Relaxed surfaces of Fe5Co3Al20 (Amm2)

Miller indices refer to the conventional cell with roughly a = 7.6 Å, b = 7.6 Å, c = 13.2 Å. A slab's termination, or an adsorbate's site, needn't be the most stable one. Unless it was free, the lattice is the bulk crystal's, which may come from another functional.

A (100) slab (40 Al, 6 Co and 10 Fe atoms, net moment 5.5 μB), relaxed in r2SCAN with the first 24 atoms held:
56
Lattice="7.6065 0 0 3.8032 6.5795 0 0 0 29.187" pbc="T T F"
Al 7.606 2.595 11.442
Al 6.033 5.288 11.462
Al 9.18 5.288 11.462
Al 3.803 0.442 12.931
Fe 1.424 0.828 12.931
Fe 6.183 0.828 12.931
Al 2.261 3.087 12.931
Al 5.346 3.087 12.931
Co 7.606 4.39 12.931
Co 3.803 4.89 12.931
Al 7.606 2.595 14.42
Al 6.033 5.288 14.401
Al 9.18 5.288 14.401
Al 3.803 6.573 14.767
Al 2.247 1.293 15.274
Al 5.36 1.293 15.274
Al 3.803 3.984 15.281
Fe 7.606 1.564 16.78
Co 3.803 2.182 16.78
Al 6.071 3.507 16.78
Al 9.142 3.507 16.78
Fe 5.142 5.801 16.78
Fe 10.071 5.801 16.78
Al 7.606 6.147 16.78
Al 7.606 0.005 7.03
Al 2.113 1.217 7.788
Al 5.494 1.217 7.788
Al 3.803 4.141 7.79
Co 3.803 2.188 8.972
Al 6.154 3.554 9.025
Al 9.059 3.554 9.025
Al 7.606 6.059 9.03
Fe 7.606 1.55 9.102
Fe 5.135 5.808 9.105
Fe 10.078 5.808 9.105
Al 2.259 1.302 10.575
Al 5.347 1.302 10.575
Al 3.803 3.97 10.571
Al 3.803 6.571 11.123
Al 2.254 1.307 18.301
Al 5.353 1.307 18.301
Al 3.803 3.966 18.287
Al 3.803 6.57 18.746
Al 7.606 2.662 19.187
Al 6.084 5.264 19.173
Al 9.129 5.264 19.173
Co 3.803 4.912 20.502
Fe 1.339 0.834 20.6
Fe 6.268 0.834 20.6
Al 3.803 0.522 20.829
Al 2.348 3.04 20.772
Al 5.258 3.04 20.772
Co 7.606 4.44 20.889
Al 7.606 2.344 21.933
Al 5.679 5.458 21.852
Al 9.534 5.458 21.852

A (100) slab (40 Al, 6 Co and 10 Fe atoms, net moment 3.5 μB), relaxed in r2SCAN with the first 24 atoms held:
56
Lattice="7.6065 0 0 3.8032 6.5795 0 0 0 29.0268" pbc="T T F"
Al 3.803 0.442 12.424
Fe 1.424 0.828 12.424
Fe 6.183 0.828 12.424
Al 2.261 3.087 12.424
Al 5.346 3.087 12.424
Co 7.606 4.39 12.424
Co 3.803 4.89 12.424
Al 7.606 2.595 13.913
Al 6.033 5.288 13.894
Al 9.18 5.288 13.894
Al 3.803 6.573 14.26
Al 2.247 1.293 14.767
Al 5.36 1.293 14.767
Al 3.803 3.984 14.774
Fe 7.606 1.564 16.273
Co 3.803 2.182 16.273
Al 6.071 3.507 16.273
Al 9.142 3.507 16.273
Fe 5.142 5.801 16.273
Fe 10.071 5.801 16.273
Al 7.606 6.147 16.273
Al 2.247 1.293 17.778
Al 5.36 1.293 17.778
Al 3.803 3.984 17.771
Al 1.974 1.144 7.333
Al 5.633 1.144 7.333
Al 3.803 4.289 7.335
Co 3.803 2.186 8.357
Al 6.164 3.56 8.448
Al 9.049 3.56 8.448
Al 7.606 6.055 8.444
Fe 7.606 1.547 8.646
Fe 5.133 5.811 8.646
Fe 10.08 5.811 8.646
Al 2.271 1.309 10.046
Al 5.335 1.309 10.046
Al 3.803 3.956 10.043
Al 3.803 6.569 10.599
Al 7.606 2.599 10.938
Al 6.033 5.284 10.962
Al 9.18 5.284 10.962
Al 3.803 6.574 18.286
Al 7.606 2.614 18.635
Al 6.065 5.275 18.633
Al 9.148 5.275 18.633
Fe 1.417 0.816 20.106
Fe 6.19 0.816 20.106
Co 3.803 4.916 20.064
Al 3.803 0.543 20.22
Al 2.352 3.035 20.187
Al 5.255 3.035 20.187
Co 7.606 4.392 20.224
Al 5.875 5.357 21.336
Al 9.338 5.357 21.336
Al 7.606 2.433 21.36
Al 3.803 6.574 22.049

A (011) slab (40 Al, 6 Co and 10 Fe atoms, net moment 1.8 μB), relaxed in r2SCAN with the first 22 atoms held:
56
Lattice="7.6969 0 0 0 7.5996 0 0 0 26.9014" pbc="T T F"
Al 2.379 3.809 11.082
Al 5.318 3.809 11.082
Co 0 0.015 11.457
Fe 0 3.811 12.11
Al 1.506 1.562 12.361
Al 6.191 1.562 12.361
Al 1.498 6.053 12.36
Al 6.198 6.053 12.36
Fe 3.848 2.377 12.84
Co 3.848 5.27 12.813
Al 3.848 0.003 13.246
Al 2.013 3.812 13.655
Al 5.684 3.812 13.655
Al 0 0.002 14.085
Fe 0 2.453 14.441
Fe 0 5.151 14.428
Al 2.379 6.041 14.942
Al 5.318 6.041 14.942
Al 2.36 1.56 14.957
Al 5.337 1.56 14.957
Fe 3.848 3.802 15.305
Co 3.848 0.006 15.855
Al 1.841 7.594 7.048
Al 5.856 7.594 7.048
Al 0 3.801 7.554
Fe 0 1.375 7.934
Fe 0 6.22 7.941
Al 2.314 2.322 8.241
Al 5.383 2.322 8.241
Al 2.311 5.271 8.246
Al 5.386 5.271 8.246
Fe 3.848 0.019 8.592
Co 3.848 3.799 9.22
Al 1.493 0.002 9.639
Al 6.204 0.002 9.639
Al 0 2.298 10.163
Al 0 5.309 10.167
Al 3.848 1.553 10.52
Al 3.848 6.044 10.499
Al 1.514 3.811 16.274
Al 6.183 3.811 16.274
Al 0 1.529 16.748
Al 0 6.069 16.742
Al 3.848 2.284 17.098
Al 3.848 5.329 17.135
Al 2.326 0.008 17.758
Al 5.371 0.008 17.758
Co 0 3.729 18.06
Fe 0 7.588 18.636
Al 1.565 2.286 19.028
Al 6.132 2.286 19.028
Al 1.481 5.3 19.016
Al 6.216 5.3 19.016
Co 3.848 1.426 19.181
Fe 3.848 6.324 19.363
Al 3.848 3.801 19.611

A (001) slab (40 Al, 6 Co and 10 Fe atoms, net moment 0.8 μB), relaxed in r2SCAN with the first 22 atoms held:
56
Lattice="7.6969 0 0 0 7.6065 0 0 0 26.8512" pbc="T T F"
Co 3.848 3.803 11.018
Co 3.848 0 11.518
Al 2.379 2.23 11.916
Al 5.318 2.23 11.916
Al 2.379 5.377 11.916
Al 5.318 5.377 11.916
Fe 0 1.339 12.429
Fe 0 6.268 12.429
Al 0 3.803 12.776
Al 2.013 0 13.202
Al 5.684 0 13.202
Al 3.848 3.803 13.649
Fe 3.848 1.424 14.036
Fe 3.848 6.183 14.036
Al 1.506 2.247 14.501
Al 6.191 2.247 14.501
Al 1.506 5.36 14.501
Al 6.191 5.36 14.501
Fe 0 0 14.772
Co 0 3.803 15.389
Al 2.36 0 15.803
Al 5.337 0 15.803
Al 3.848 0 7.288
Fe 3.848 2.475 7.519
Fe 3.848 5.131 7.519
Al 1.493 1.517 7.846
Al 6.204 1.517 7.846
Al 1.493 6.09 7.846
Al 6.204 6.09 7.846
Fe 0 3.803 8.248
Co 0 0 8.814
Al 2.319 3.803 9.136
Al 5.378 3.803 9.136
Al 3.848 1.524 9.751
Al 3.848 6.083 9.751
Al 0 2.256 10.129
Al 0 5.35 10.129
Al 1.515 0 10.589
Al 6.182 0 10.589
Al 3.848 2.246 16.366
Al 3.848 5.36 16.366
Al 0 1.522 16.702
Al 0 6.085 16.702
Al 1.48 3.803 17.221
Al 6.217 3.803 17.221
Co 3.848 0 17.643
Co 3.848 3.803 18.212
Al 2.322 1.488 18.603
Al 5.375 1.488 18.603
Al 2.322 6.118 18.603
Al 5.375 6.118 18.603
Fe 0 2.422 18.936
Fe 0 5.185 18.936
Al 0 0 19.322
Al 1.871 3.803 19.781
Al 5.826 3.803 19.781

A (010) slab (60 Al, 9 Co and 15 Fe atoms, net moment 4 μB), relaxed in r2SCAN:
84
Lattice="7.6969 0 0 0 13.1589 0 0 0 26.6759" pbc="T T F"
Fe 0 0.703 7.273
Fe 3.848 12.496 7.313
Al 1.527 11.834 7.948
Al 6.17 11.834 7.948
Al 2.276 1.34 7.954
Al 5.421 1.34 7.954
Al 0 2.995 8.182
Al 3.848 10.228 8.21
Al 2.353 3.914 9.418
Al 5.344 3.914 9.418
Al 2.027 6.573 9.37
Al 5.67 6.573 9.37
Al 1.524 9.209 9.405
Al 6.173 9.209 9.405
Co 3.848 2.094 9.479
Co 0 10.971 9.489
Fe 0 5.009 9.604
Co 3.848 8.306 9.609
Al 0 0.43 9.654
Al 3.848 12.716 9.682
Fe 0 7.311 10.808
Fe 3.848 5.771 10.885
Al 2.357 1.305 11.113
Al 5.34 1.305 11.113
Al 0 3.063 11.091
Al 3.848 10.11 11.104
Al 1.472 11.845 11.114
Al 6.225 11.845 11.114
Al 3.848 3.489 11.727
Al 1.534 5.283 11.728
Al 6.163 5.283 11.728
Al 2.382 7.877 11.689
Al 5.315 7.877 11.689
Al 0 9.619 11.737
Fe 0 0.796 12.074
Fe 3.848 12.323 12.079
Al 1.947 0.009 13.338
Al 5.75 0.009 13.338
Co 3.848 1.683 13.338
Al 1.514 2.644 13.338
Al 6.183 2.644 13.338
Co 0 4.477 13.338
Al 3.848 6.183 13.338
Al 0 6.998 13.338
Co 3.848 8.753 13.338
Al 2.294 10.507 13.338
Al 5.403 10.507 13.338
Fe 0 11.529 13.338
Fe 0 0.796 14.602
Fe 3.848 12.323 14.597
Al 3.848 3.489 14.949
Al 1.534 5.283 14.948
Al 6.163 5.283 14.948
Al 0 9.619 14.939
Al 2.382 7.877 14.987
Al 5.315 7.877 14.987
Al 2.357 1.305 15.563
Al 5.34 1.305 15.563
Al 0 3.063 15.585
Al 3.848 10.11 15.572
Al 1.472 11.845 15.562
Al 6.225 11.845 15.562
Fe 3.848 5.771 15.791
Fe 0 7.311 15.868
Al 0 0.43 17.022
Al 3.848 12.716 16.994
Fe 0 5.009 17.072
Co 3.848 8.306 17.067
Co 3.848 2.094 17.197
Co 0 10.971 17.187
Al 2.353 3.914 17.258
Al 5.344 3.914 17.258
Al 2.027 6.573 17.306
Al 5.67 6.573 17.306
Al 1.524 9.209 17.271
Al 6.173 9.209 17.271
Al 0 2.995 18.494
Al 3.848 10.228 18.466
Al 2.276 1.34 18.722
Al 5.421 1.34 18.722
Al 1.527 11.834 18.728
Al 6.17 11.834 18.728
Fe 0 0.703 19.403
Fe 3.848 12.496 19.363
